Relaxed point defects in Mg4Sb2O9 (P-3c1)

Each is one defect in a periodic cell, named by the atoms that it adds and removes. Nearby atoms may have rearranged, and its site needn't be the most stable one. Unless it was free, the lattice is the bulk crystal's, which may come from another functional.

Mg in place of one O atom (Mg33O71Sb16, charge +4), loosely relaxed in r2SCAN:
120
Lattice="10.3376 0 0 5.1688 8.9527 0 0 0 13.963" pbc="T T T"
Mg 5.188 3.01 0.17
Mg 10.321 2.992 0.199
Mg 7.766 7.435 0.188
Mg 12.864 7.432 0.174
O 3.347 3.038 1.021
O 3.405 0.123 1.139
O 8.424 0.116 1.207
O 0.966 1.389 1.194
O 6.092 1.467 1.21
O 8.523 2.856 1.219
O 5.999 4.611 1.207
O 11.172 4.578 1.218
O 8.741 5.921 1.199
O 3.605 6.02 1.236
O 11.093 7.332 1.207
O 6.007 7.403 1.29
Sb 15.347 8.927 1.849
Sb 7.76 4.463 1.996
Sb 12.944 4.547 1.964
Sb 10.32 8.917 1.959
Mg 2.689 1.653 2.117
Mg 7.687 1.515 2.573
Mg 5.218 5.937 2.616
Mg 10.308 5.943 2.577
O 6.601 0.016 3.474
O 9.797 1.19 3.478
O 4.265 1.308 3.471
O 1.91 3.03 3.485
O 7.03 3.165 3.493
O 4.04 4.466 3.494
O 9.234 4.462 3.497
O 7.027 5.721 3.514
O 12.154 5.707 3.487
O 4.543 7.699 3.487
O 9.566 7.686 3.484
Mg 5.223 3.003 4.346
Mg 10.348 3.008 4.321
Mg 12.866 7.427 4.328
Mg 7.863 7.247 4.477
Mg 2.692 1.598 4.665
Sb 7.768 4.401 4.983
Sb 12.93 4.53 4.981
Sb 10.37 8.912 4.964
Sb 15.343 8.896 5.08
O 0.953 1.45 5.634
O 13.717 6.1 5.748
O 6.187 7.512 5.684
O 8.508 8.922 5.661
O 5.889 1.57 5.755
O 8.793 2.936 5.756
O 3.497 2.968 5.783
O 5.998 4.3 5.78
O 11.184 4.292 5.763
O 8.509 5.989 5.844
O 11.299 7.436 5.754
O 13.599 8.826 5.756
Mg 7.704 1.502 6.792
Mg 5.174 5.917 6.766
Mg 10.33 5.931 6.78
Mg 2.568 1.46 7.12
Mg 5.176 2.968 7.272
Mg 10.302 3.018 7.292
Mg 7.734 7.397 7.328
Mg 12.887 7.433 7.277
O 9.382 1.397 8.095
O 4.288 4.58 8.139
O 11.915 5.89 8.148
O 4.417 7.373 8.102
O 9.574 7.391 8.133
O 1.749 0.065 8.225
O 6.902 0.123 8.155
O 4.189 1.455 8.222
O 1.762 2.871 8.233
O 6.999 2.879 8.163
O 9.479 4.609 8.176
O 6.728 5.891 8.168
Sb 7.736 4.461 9.011
Sb 12.9 4.465 9.014
Sb 10.341 8.936 9.015
Sb 15.484 8.919 9.014
Mg 7.74 1.482 9.601
Mg 5.15 5.938 9.593
Mg 10.321 5.952 9.604
Mg 2.57 1.475 9.753
O 5.908 1.256 10.467
O 11.039 1.263 10.482
O 3.319 3.191 10.479
O 8.484 3.179 10.466
O 6.264 4.461 10.462
O 11.434 4.476 10.474
O 8.476 5.748 10.465
O 13.648 5.757 10.455
O 5.867 7.644 10.471
O 11.069 7.646 10.46
O 8.851 8.922 10.483
O 13.999 8.934 10.459
Mg 5.173 2.973 11.324
Mg 10.317 2.985 11.34
Mg 7.73 7.435 11.337
Mg 12.904 7.441 11.335
Sb 7.742 4.471 11.944
Sb 12.918 4.475 11.941
Sb 10.338 8.926 11.937
Sb 15.473 8.934 11.939
O 4.421 1.575 12.734
O 11.904 3.016 12.733
O 4.338 4.359 12.737
O 6.893 8.788 12.745
O 9.567 1.547 12.807
O 6.755 3.025 12.764
O 9.486 4.327 12.771
O 6.983 6.049 12.773
O 12.151 6.039 12.78
O 9.344 7.491 12.771
O 14.511 7.509 12.82
O 12.077 8.804 12.768
Mg 2.585 1.471 13.448
Mg 7.715 1.499 13.66
Mg 5.165 5.944 13.675
Mg 10.316 5.947 13.68

Mg in place of one O atom (Mg33O71Sb16, charge -2), loosely relaxed in r2SCAN:
120
Lattice="10.3376 0 0 5.1688 8.9527 0 0 0 13.963" pbc="T T T"
Mg 5.207 2.999 0.24
Mg 10.343 3.082 0.183
Mg 13.015 7.465 0.277
O 8.662 0.166 1.138
O 11.309 1.702 1.073
O 8.602 2.988 1.147
O 3.59 5.859 1.13
O 6.049 7.177 1.1
O 2.972 0.012 1.153
O 6.38 1.677 1.16
O 3.386 2.919 1.169
O 6.016 4.576 1.204
O 11.147 4.627 1.194
O 8.671 6.026 1.244
O 11.261 7.225 1.181
Sb 5.262 0.079 1.71
Sb 0.101 0.114 2.025
Sb 7.755 4.446 2.014
Sb 12.897 4.477 2.004
Mg 7.688 7.474 2.329
Mg 2.58 1.553 2.489
Mg 7.781 1.458 2.619
Mg 5.094 5.994 2.578
Mg 10.363 6.047 2.652
O 9.521 1.394 3.505
O 6.988 3.242 3.497
O 12.16 3.197 3.486
O 4.042 4.466 3.489
O 9.202 4.516 3.511
O 12.176 5.757 3.499
O 7.006 5.883 3.508
O 14.648 7.559 3.457
O 11.753 8.951 3.495
O 4.238 1.334 3.627
O 9.296 7.568 3.624
Mg 10.323 2.943 4.413
Mg 5.117 2.966 4.385
Mg 12.934 7.515 4.379
Sb 5.079 0.01 4.867
Mg 7.715 7.384 4.887
Sb 7.741 4.453 4.989
Sb 12.897 4.483 4.965
Sb 5.312 8.896 4.976
O 5.908 1.558 5.777
O 8.713 3.025 5.819
O 3.551 3.068 5.84
O 5.983 4.332 5.786
O 11.145 4.39 5.783
O 13.649 6.034 5.832
O 11.274 7.531 5.758
O 13.827 8.793 5.819
O 11.09 1.69 5.909
O 8.502 5.943 5.955
O 8.608 8.807 5.951
O 6.179 7.378 6.117
Mg 7.759 1.442 6.669
Mg 2.557 1.509 6.742
Mg 10.359 5.99 6.74
Mg 5.12 5.914 6.784
Mg 5.171 2.953 7.199
Mg 10.337 2.991 7.224
Mg 12.924 7.476 7.176
Mg 7.723 7.445 7.437
O 6.918 0.123 8.172
O 4.179 1.475 8.205
O 9.321 1.456 8.185
O 1.818 2.912 8.206
O 6.988 2.87 8.164
O 4.357 4.581 8.201
O 9.538 4.59 8.206
O 11.939 5.952 8.179
O 4.348 7.34 8.232
O 9.574 7.352 8.235
O 1.763 0.15 8.25
O 6.756 5.893 8.261
Sb 5.172 0.013 8.982
Sb 7.774 4.436 8.979
Sb 12.93 4.492 8.981
Sb 15.477 8.945 8.962
Mg 2.571 1.514 9.601
Mg 7.751 1.484 9.566
Mg 5.178 5.949 9.609
Mg 10.357 5.97 9.593
O 11.043 1.298 10.435
O 8.513 5.747 10.444
O 5.885 7.674 10.434
O 3.702 0.018 10.462
O 8.83 0 10.464
O 5.917 1.289 10.473
O 3.341 3.202 10.472
O 8.517 3.181 10.455
O 6.291 4.44 10.459
O 11.462 4.498 10.458
O 3.341 5.763 10.464
O 11.089 7.684 10.473
Mg 7.743 7.465 11.201
Mg 10.364 3.005 11.319
Mg 5.184 2.982 11.354
Mg 12.927 7.461 11.362
Sb 5.184 0.006 11.946
Sb 10.309 0.028 11.904
Sb 2.616 4.49 11.937
Sb 7.774 4.47 11.911
O 6.963 6.057 12.646
O 6.925 8.866 12.613
O 9.572 1.629 12.701
O 6.794 3.032 12.733
O 11.943 3.054 12.714
O 4.374 4.339 12.738
O 9.523 4.413 12.738
O 12.193 6.068 12.737
O 9.358 7.484 12.719
O 14.544 7.502 12.74
O 4.404 1.562 12.797
O 12.098 8.836 12.774
Mg 2.506 1.498 13.724
Mg 7.821 1.529 13.736
Mg 5.195 5.94 13.717
Mg 10.405 6.011 13.747
Mg 7.664 7.485 13.859

Mg in place of one O atom (Mg33O71Sb16, charge -4), loosely relaxed in r2SCAN:
120
Lattice="10.3376 0 0 5.1688 8.9527 0 0 0 13.963" pbc="T T T"
Mg 7.478 1.337 0.157
Mg 5.149 2.964 0.196
Mg 10.501 3.11 0.307
Mg 12.918 7.38 0.29
Mg 7.784 7.478 0.267
O 8.717 2.592 0.937
O 5.88 4.563 1.042
O 8.869 6 1.046
O 3.456 0.138 1.212
O 1.198 1.701 1.18
O 3.442 2.938 1.218
O 11.274 4.686 1.224
O 3.586 5.938 1.223
O 6.079 7.21 1.231
O 11.083 7.388 1.191
O 5.991 1.547 1.363
O 13.314 8.934 1.362
Sb 10.297 0.028 1.726
Sb 7.781 4.402 1.768
Sb 2.664 4.477 2.059
Sb 10.335 8.929 2.084
Mg 2.559 1.476 2.634
Mg 10.307 5.929 2.613
Mg 5.274 5.998 2.621
Mg 7.807 1.472 2.758
O 1.558 0.01 3.549
O 1.902 3.215 3.539
O 4.117 4.484 3.534
O 12.223 5.762 3.529
O 4.451 7.63 3.539
O 9.591 7.641 3.529
O 4.389 1.243 3.578
O 9.599 1.344 3.581
O 6.987 5.779 3.615
O 11.78 8.935 3.58
O 7.042 3.02 3.737
O 9.395 4.537 3.688
Mg 5.202 2.964 4.411
Mg 10.368 2.995 4.428
Mg 7.724 7.439 4.415
Mg 12.975 7.464 4.353
Sb 0.037 0.005 4.861
Sb 7.785 4.479 4.9
Sb 2.624 4.489 5.003
Sb 10.323 8.917 5.025
O 11.132 1.575 5.798
O 3.592 3.021 5.822
O 6.03 4.354 5.831
O 13.722 6.061 5.832
O 11.328 7.457 5.809
O 13.773 8.807 5.754
O 5.893 1.546 5.852
O 8.799 3.087 5.859
O 11.249 4.349 5.878
O 8.499 6.055 5.865
O 6.151 7.554 5.857
O 8.598 8.803 5.873
Mg 7.795 1.519 6.489
Mg 2.569 1.483 6.738
Mg 10.314 5.942 6.736
Mg 5.233 5.985 6.735
Mg 5.199 3.02 7.201
Mg 10.345 2.983 7.214
Mg 7.725 7.444 7.239
Mg 12.972 7.47 7.181
O 6.87 0.115 8.044
O 9.396 1.396 8.037
O 7.006 2.944 8.1
O 4.353 4.636 8.148
O 1.763 0.121 8.245
O 4.192 1.478 8.194
O 1.841 2.917 8.17
O 11.947 5.97 8.178
O 4.415 7.4 8.246
O 9.565 7.357 8.183
O 9.512 4.575 8.271
O 6.793 5.949 8.253
Sb 10.338 8.944 8.944
Sb 2.615 4.509 8.954
Sb 10.329 0.049 9.089
Mg 7.779 1.486 9.123
Sb 7.739 4.457 9.117
Mg 2.574 1.52 9.578
Mg 5.207 5.999 9.608
Mg 10.322 5.98 9.582
O 3.703 0.01 10.434
O 8.646 0.115 10.365
O 5.976 1.289 10.419
O 11.07 1.4 10.397
O 8.508 2.941 10.398
O 3.35 3.214 10.427
O 6.216 4.441 10.405
O 11.5 4.545 10.426
O 11.09 7.691 10.439
O 8.523 5.739 10.507
O 3.362 5.768 10.456
O 5.807 7.778 10.584
Mg 10.391 3.112 11.182
Mg 5.197 3.009 11.339
Mg 12.996 7.445 11.323
Mg 7.701 7.481 11.342
Mg 7.713 1.478 11.54
Sb 2.616 4.477 11.929
Sb 10.295 8.945 11.917
Sb 10.373 0.099 12.265
Sb 7.802 4.594 12.312
O 4.321 1.548 12.701
O 12.014 2.974 12.685
O 4.367 4.336 12.721
O 9.842 4.314 12.724
O 12.205 6.074 12.74
O 6.908 6.334 12.748
O 9.406 7.471 12.719
O 12.126 8.855 12.661
O 6.669 2.535 12.755
O 14.492 7.445 12.795
O 7.071 8.899 12.779
Mg 10.409 5.984 13.724
Mg 2.633 1.535 13.794
Mg 5.202 5.99 13.771

Mg in place of one O atom (Mg33O71Sb16, charge +3, atomic moments summing to 0.7 μB), loosely relaxed in r2SCAN:
120
Lattice="10.3376 0 0 5.1688 8.9527 0 0 0 13.963" pbc="T T T"
Mg 7.574 1.503 0.198
Mg 5.096 2.994 0.31
Mg 7.78 7.447 0.287
Mg 12.954 7.429 0.28
Mg 10.412 3.11 0.395
O 0.924 1.428 1.096
O 3.413 0.138 1.202
O 8.588 0.131 1.189
O 3.296 2.899 1.194
O 8.559 2.882 1.241
O 6.043 4.583 1.175
O 11.215 4.683 1.217
O 3.611 5.917 1.199
O 8.771 5.901 1.173
O 5.934 7.377 1.17
O 11.11 7.43 1.174
O 6.066 1.526 1.342
Sb 7.774 4.485 2.044
Sb 5.175 8.942 2.024
Sb 2.613 4.497 2.055
Sb 10.305 8.946 2.072
Mg 2.587 1.505 2.632
Mg 5.19 5.971 2.629
Mg 10.36 5.979 2.641
Mg 7.756 1.497 2.821
O 1.493 0.004 3.473
O 4.403 1.261 3.535
O 9.63 1.287 3.493
O 1.853 3.209 3.493
O 7.02 3.219 3.517
O 4.083 4.478 3.501
O 9.246 4.491 3.495
O 7.031 5.775 3.488
O 12.206 5.768 3.509
O 4.445 7.679 3.484
O 9.597 7.656 3.509
O 11.81 8.939 3.521
Mg 5.166 2.984 4.375
Mg 10.36 3.003 4.376
Mg 7.762 7.467 4.386
Mg 12.938 7.456 4.38
Sb 0.032 0.005 4.975
Sb 2.599 4.484 4.994
Sb 7.762 4.499 4.982
Sb 10.336 8.943 5.003
O 5.935 1.596 5.768
O 11.132 1.588 5.778
O 3.585 3.033 5.803
O 8.771 3.039 5.761
O 6.013 4.365 5.795
O 11.185 4.353 5.799
O 8.526 6.063 5.817
O 13.705 6.064 5.802
O 6.173 7.508 5.801
O 11.335 7.495 5.798
O 8.594 8.817 5.823
O 13.773 8.815 5.756
Mg 7.773 1.497 6.541
Mg 2.6 1.501 6.731
Mg 5.182 5.976 6.733
Mg 10.358 5.971 6.728
Mg 5.174 2.999 7.195
Mg 10.375 2.993 7.189
Mg 7.767 7.471 7.222
Mg 12.939 7.452 7.197
O 6.895 0.123 8.09
O 9.402 1.432 8.086
O 7.019 2.947 8.098
O 1.788 0.134 8.216
O 4.214 1.469 8.204
O 1.833 2.902 8.2
O 4.378 4.61 8.196
O 9.531 4.572 8.224
O 11.958 5.945 8.184
O 6.777 5.968 8.226
O 9.576 7.349 8.211
O 4.398 7.389 8.227
Sb 0.027 0.016 8.981
Sb 2.618 4.492 8.982
Sb 7.761 4.497 8.972
Sb 10.348 8.943 8.97
Mg 7.777 1.499 9.166
Mg 2.609 1.505 9.577
Mg 5.184 5.963 9.593
Mg 10.38 5.983 9.569
O 3.726 0.011 10.48
O 8.758 0.117 10.495
O 6.01 1.314 10.473
O 11.065 1.304 10.479
O 8.498 3.014 10.541
O 3.31 3.19 10.489
O 6.331 4.433 10.499
O 11.49 4.551 10.471
O 3.381 5.736 10.495
O 8.551 5.679 10.498
O 5.89 7.694 10.496
O 11.111 7.705 10.494
Mg 10.447 3.091 11.199
Mg 5.118 2.988 11.328
Mg 7.786 7.42 11.329
Mg 12.964 7.4 11.321
Mg 7.672 1.448 11.561
Sb 2.606 4.473 11.968
Sb 7.792 4.468 11.97
Sb 5.277 8.889 11.995
Sb 10.302 8.919 11.961
O 6.978 0.021 12.754
O 4.439 1.574 12.771
O 6.918 2.872 12.755
O 11.897 3.004 12.752
O 9.537 4.203 12.771
O 4.372 4.309 12.779
O 7.009 6.028 12.768
O 12.184 6.073 12.776
O 9.379 7.443 12.761
O 14.521 7.455 12.752
O 7.047 8.783 12.756
Mg 2.595 1.489 13.743
Mg 5.193 5.942 13.759
Mg 10.375 5.967 13.756

Mg in place of one O atom (Mg33O71Sb16, charge -1, atomic moments summing to 0.9 μB), loosely relaxed in r2SCAN:
120
Lattice="10.3376 0 0 5.1688 8.9527 0 0 0 13.963" pbc="T T T"
Mg 5.203 3.009 0.239
Mg 10.344 3.061 0.19
Mg 13 7.454 0.257
O 11.28 1.642 1.127
O 2.938 0.015 1.2
O 8.652 0.149 1.151
O 6.379 1.684 1.166
O 3.371 2.917 1.168
O 8.609 2.968 1.17
O 6.021 4.61 1.202
O 11.146 4.611 1.2
O 3.598 5.876 1.153
O 8.661 6.027 1.24
O 11.265 7.215 1.188
O 6.015 7.255 1.161
Sb 5.272 0.076 1.702
Sb 0.06 0.086 2.022
Sb 7.76 4.441 2.011
Sb 12.9 4.483 2.007
Mg 7.731 7.456 2.346
Mg 2.607 1.561 2.512
Mg 7.767 1.471 2.624
Mg 5.103 5.973 2.602
Mg 10.374 6.038 2.649
O 9.535 1.356 3.506
O 6.989 3.243 3.495
O 12.164 3.194 3.484
O 4.048 4.464 3.489
O 9.204 4.513 3.506
O 12.183 5.756 3.501
O 7.013 5.886 3.508
O 14.682 7.598 3.464
O 11.758 8.946 3.479
O 4.264 1.328 3.617
O 9.323 7.561 3.622
Mg 5.122 2.965 4.389
Mg 10.329 2.957 4.391
Mg 12.917 7.503 4.373
Sb 5.091 0.01 4.868
Mg 7.756 7.365 4.876
Sb 7.745 4.441 4.991
Sb 12.905 4.48 4.966
Sb 5.267 8.908 4.957
O 5.915 1.56 5.773
O 8.727 3.005 5.797
O 3.555 3.061 5.834
O 5.985 4.341 5.78
O 11.149 4.37 5.78
O 13.66 6.045 5.811
O 11.281 7.528 5.754
O 13.821 8.8 5.797
O 11.102 1.641 5.853
O 8.606 8.806 5.931
O 8.497 5.934 5.96
O 6.166 7.428 6.034
Mg 7.752 1.447 6.684
Mg 2.572 1.504 6.745
Mg 10.361 5.982 6.746
Mg 5.129 5.931 6.775
Mg 5.171 2.958 7.206
Mg 10.339 2.98 7.215
Mg 12.921 7.47 7.183
Mg 7.728 7.459 7.432
O 6.921 0.126 8.17
O 1.754 0.151 8.235
O 4.18 1.47 8.199
O 9.325 1.455 8.171
O 1.818 2.905 8.192
O 6.991 2.881 8.159
O 4.35 4.588 8.19
O 9.534 4.587 8.201
O 6.751 5.907 8.24
O 11.939 5.944 8.173
O 4.362 7.349 8.209
O 9.577 7.356 8.228
Sb 5.175 0.013 8.985
Sb 7.77 4.449 8.977
Sb 2.59 4.486 8.982
Sb 15.475 8.949 8.965
Mg 2.571 1.51 9.598
Mg 7.75 1.493 9.568
Mg 5.172 5.953 9.601
Mg 10.356 5.97 9.593
O 11.042 1.299 10.437
O 8.507 5.755 10.447
O 5.883 7.678 10.435
O 3.701 0.019 10.463
O 8.829 0.002 10.462
O 5.916 1.292 10.475
O 3.338 3.197 10.471
O 8.51 3.19 10.458
O 6.289 4.454 10.458
O 11.458 4.49 10.46
O 3.337 5.76 10.462
O 11.086 7.685 10.475
Mg 7.742 7.471 11.207
Mg 10.355 3.004 11.324
Mg 5.183 2.988 11.354
Mg 12.924 7.457 11.356
Sb 5.183 0.01 11.947
Sb 10.306 0.028 11.904
Sb 2.61 4.482 11.934
Sb 7.768 4.482 11.915
O 6.916 8.869 12.631
O 9.574 1.622 12.717
O 6.79 3.045 12.741
O 11.937 3.047 12.732
O 4.365 4.342 12.747
O 6.958 6.069 12.669
O 12.193 6.062 12.741
O 9.357 7.493 12.731
O 14.545 7.507 12.75
O 4.403 1.561 12.807
O 9.513 4.407 12.751
O 12.096 8.835 12.779
Mg 2.51 1.493 13.73
Mg 7.81 1.533 13.726
Mg 5.184 5.952 13.718
Mg 10.403 6.006 13.741
Mg 7.672 7.499 13.868

Mg in place of one Sb atom (Mg33O72Sb15, charge -3), loosely relaxed in r2SCAN:
120
Lattice="10.3376 0 0 5.1688 8.9527 0 0 0 13.963" pbc="T T T"
Mg 5.17 2.984 0.243
Mg 10.366 2.916 0.319
Mg 7.681 7.471 0.32
Mg 12.969 7.518 0.319
O 8.508 0.166 1.135
O 1.062 1.504 1.135
O 5.941 7.283 1.135
O 3.454 0.118 1.171
O 6.118 1.484 1.195
O 3.398 2.912 1.195
O 8.511 2.93 1.171
O 5.994 4.555 1.195
O 11.179 4.616 1.197
O 3.546 5.904 1.171
O 8.749 5.917 1.197
O 11.09 7.371 1.197
Mg 0.002 0.001 1.878
Sb 5.178 0.018 2.015
Sb 2.599 4.46 2.014
Sb 7.734 4.473 2.013
Mg 2.443 1.415 2.566
Mg 7.891 1.406 2.565
Mg 10.339 5.968 2.608
Mg 5.175 6.131 2.565
O 6.639 0.003 3.5
O 4.408 1.276 3.499
O 1.855 3.202 3.5
O 7.03 3.178 3.498
O 4.072 4.498 3.498
O 9.24 4.482 3.504
O 7.017 5.746 3.5
O 12.175 5.759 3.505
O 9.602 7.662 3.505
O 9.574 1.341 3.576
O 14.727 7.617 3.578
O 6.715 8.943 3.576
Mg 5.17 2.984 4.332
Mg 10.332 2.948 4.378
Mg 7.727 7.484 4.378
Mg 12.957 7.471 4.379
Sb 5.17 8.951 4.822
Sb 5.171 0.001 4.957
Sb 2.586 4.474 4.958
Sb 7.753 4.475 4.959
O 5.937 1.583 5.79
O 11.083 1.567 5.824
O 3.574 3.019 5.79
O 8.729 3.063 5.84
O 5.999 4.348 5.79
O 11.175 4.347 5.797
O 13.658 6.025 5.841
O 8.517 6.054 5.796
O 6.157 7.523 5.826
O 11.324 7.503 5.797
O 8.629 8.814 5.84
O 13.778 8.812 5.825
Mg 2.556 1.475 6.701
Mg 7.783 1.474 6.701
Mg 5.17 6.001 6.701
Mg 10.339 5.968 6.724
Mg 5.17 2.984 7.194
Mg 10.345 2.962 7.196
Mg 7.733 7.466 7.197
Mg 12.939 7.476 7.196
O 1.764 0.129 8.201
O 6.918 0.128 8.176
O 4.18 1.459 8.178
O 9.345 1.462 8.2
O 1.823 2.898 8.176
O 6.985 2.888 8.178
O 4.345 4.603 8.179
O 9.519 4.6 8.18
O 6.769 5.925 8.176
O 11.933 5.942 8.179
O 4.401 7.361 8.201
O 9.564 7.362 8.18
Sb 0.001 0 8.999
Sb 7.76 4.471 8.983
Sb 12.925 4.483 8.983
Sb 10.332 8.95 8.983
Mg 2.582 1.496 9.584
Mg 7.753 1.486 9.584
Mg 5.175 5.969 9.584
Mg 10.339 5.968 9.583
O 8.857 0.001 10.467
O 0.743 1.283 10.467
O 5.897 1.282 10.458
O 3.333 3.204 10.457
O 8.502 3.192 10.46
O 6.28 4.464 10.457
O 11.448 4.481 10.458
O 8.497 5.75 10.457
O 13.661 5.766 10.46
O 5.91 7.668 10.467
O 11.071 7.672 10.458
O 8.853 8.947 10.461
Mg 5.17 2.984 11.356
Mg 10.354 2.984 11.372
Mg 7.747 7.447 11.373
Mg 12.915 7.473 11.372
Sb 0.001 -0.001 11.981
Sb 5.147 0.001 11.956
Sb 2.598 4.496 11.955
Sb 7.765 4.455 11.956
O 4.38 1.593 12.746
O 9.562 1.604 12.719
O 6.769 2.995 12.745
O 11.952 3.041 12.736
O 4.361 4.363 12.745
O 6.998 6.035 12.737
O 14.506 7.477 12.718
O 6.948 8.823 12.719
O 12.067 8.828 12.737
O 9.522 4.35 12.752
O 12.149 6.069 12.752
O 9.346 7.485 12.752
Mg 10.339 5.968 13.744
Mg 7.771 1.449 13.775
Mg 2.541 1.5 13.776
Mg 5.199 6.004 13.775

Mg in place of one Sb atom (Mg33O72Sb15, charge -2, atomic moments summing to 0.8 μB), loosely relaxed in r2SCAN:
120
Lattice="10.3376 0 0 5.1688 8.9527 0 0 0 13.963" pbc="T T T"
Mg 5.169 2.978 0.242
Mg 10.345 2.953 0.278
Mg 7.701 7.473 0.283
Mg 12.959 7.483 0.272
O 8.54 0.16 1.125
O 1.033 1.5 1.127
O 5.93 7.315 1.142
O 3.446 0.121 1.174
O 6.148 1.461 1.192
O 3.367 2.893 1.196
O 8.507 2.925 1.172
O 5.991 4.569 1.194
O 11.176 4.612 1.194
O 3.554 5.905 1.173
O 8.74 5.928 1.195
O 11.106 7.374 1.195
Sb 5.176 0.009 2.019
Sb 2.592 4.462 2.019
Sb 7.735 4.479 2.016
Mg 5.183 8.95 2.008
Mg 2.483 1.411 2.593
Mg 7.878 1.45 2.596
Mg 10.338 5.966 2.611
Mg 5.158 6.1 2.589
O 6.652 0.003 3.486
O 4.419 1.277 3.492
O 1.849 3.193 3.49
O 7.024 3.185 3.493
O 4.069 4.49 3.491
O 9.235 4.482 3.497
O 7.012 5.753 3.492
O 12.176 5.754 3.499
O 9.606 7.665 3.499
O 9.582 1.334 3.564
O 14.726 7.626 3.567
O 6.71 8.94 3.566
Mg 5.17 2.985 4.343
Mg 10.329 2.95 4.383
Mg 7.732 7.483 4.385
Mg 12.956 7.466 4.386
Sb 5.17 8.949 4.845
Sb 5.176 0.001 4.96
Sb 2.584 4.47 4.96
Sb 7.752 4.479 4.961
O 5.941 1.584 5.784
O 11.084 1.566 5.823
O 3.574 3.016 5.785
O 8.729 3.06 5.83
O 5.998 4.349 5.785
O 11.172 4.344 5.789
O 13.661 6.026 5.832
O 8.518 6.058 5.79
O 6.156 7.522 5.824
O 11.328 7.501 5.789
O 8.627 8.816 5.83
O 13.776 8.814 5.825
Mg 2.56 1.477 6.707
Mg 7.78 1.477 6.708
Mg 5.17 5.996 6.707
Mg 10.339 5.968 6.726
Mg 5.17 2.983 7.2
Mg 10.344 2.965 7.202
Mg 7.737 7.465 7.203
Mg 12.937 7.473 7.203
O 1.763 0.129 8.199
O 6.918 0.128 8.177
O 4.18 1.458 8.177
O 9.346 1.46 8.199
O 1.823 2.898 8.175
O 6.986 2.889 8.178
O 4.344 4.603 8.177
O 9.517 4.601 8.178
O 6.769 5.925 8.176
O 11.934 5.94 8.178
O 4.401 7.362 8.199
O 9.566 7.364 8.178
Sb 0.001 0 8.998
Sb 2.588 4.482 8.984
Sb 7.759 4.471 8.984
Sb 10.332 8.951 8.985
Mg 2.583 1.496 9.583
Mg 7.752 1.487 9.583
Mg 5.175 5.968 9.582
Mg 10.339 5.968 9.58
O 8.856 0 10.472
O 0.743 1.283 10.471
O 5.901 1.282 10.462
O 3.331 3.201 10.461
O 8.499 3.191 10.465
O 6.278 4.468 10.461
O 11.447 4.482 10.46
O 3.327 5.763 10.465
O 8.497 5.753 10.461
O 5.911 7.667 10.471
O 11.072 7.67 10.462
O 8.853 8.95 10.465
Mg 5.169 2.984 11.352
Mg 10.349 2.986 11.361
Mg 7.75 7.451 11.363
Mg 12.918 7.467 11.36
Sb 5.155 0 11.948
Sb 2.594 4.489 11.947
Sb 7.76 4.464 11.947
Sb 5.17 8.952 11.962
O 9.566 1.594 12.74
O 11.944 3.038 12.741
O 6.996 6.043 12.745
O 14.516 7.483 12.741
O 6.936 8.825 12.739
O 12.077 8.825 12.743
O 4.392 1.588 12.754
O 6.765 3.009 12.75
O 4.35 4.353 12.755
O 9.515 4.351 12.755
O 12.153 6.066 12.754
O 9.345 7.493 12.759
Mg 2.559 1.501 13.747
Mg 7.755 1.474 13.743
Mg 10.338 5.971 13.734
Mg 5.197 5.977 13.759
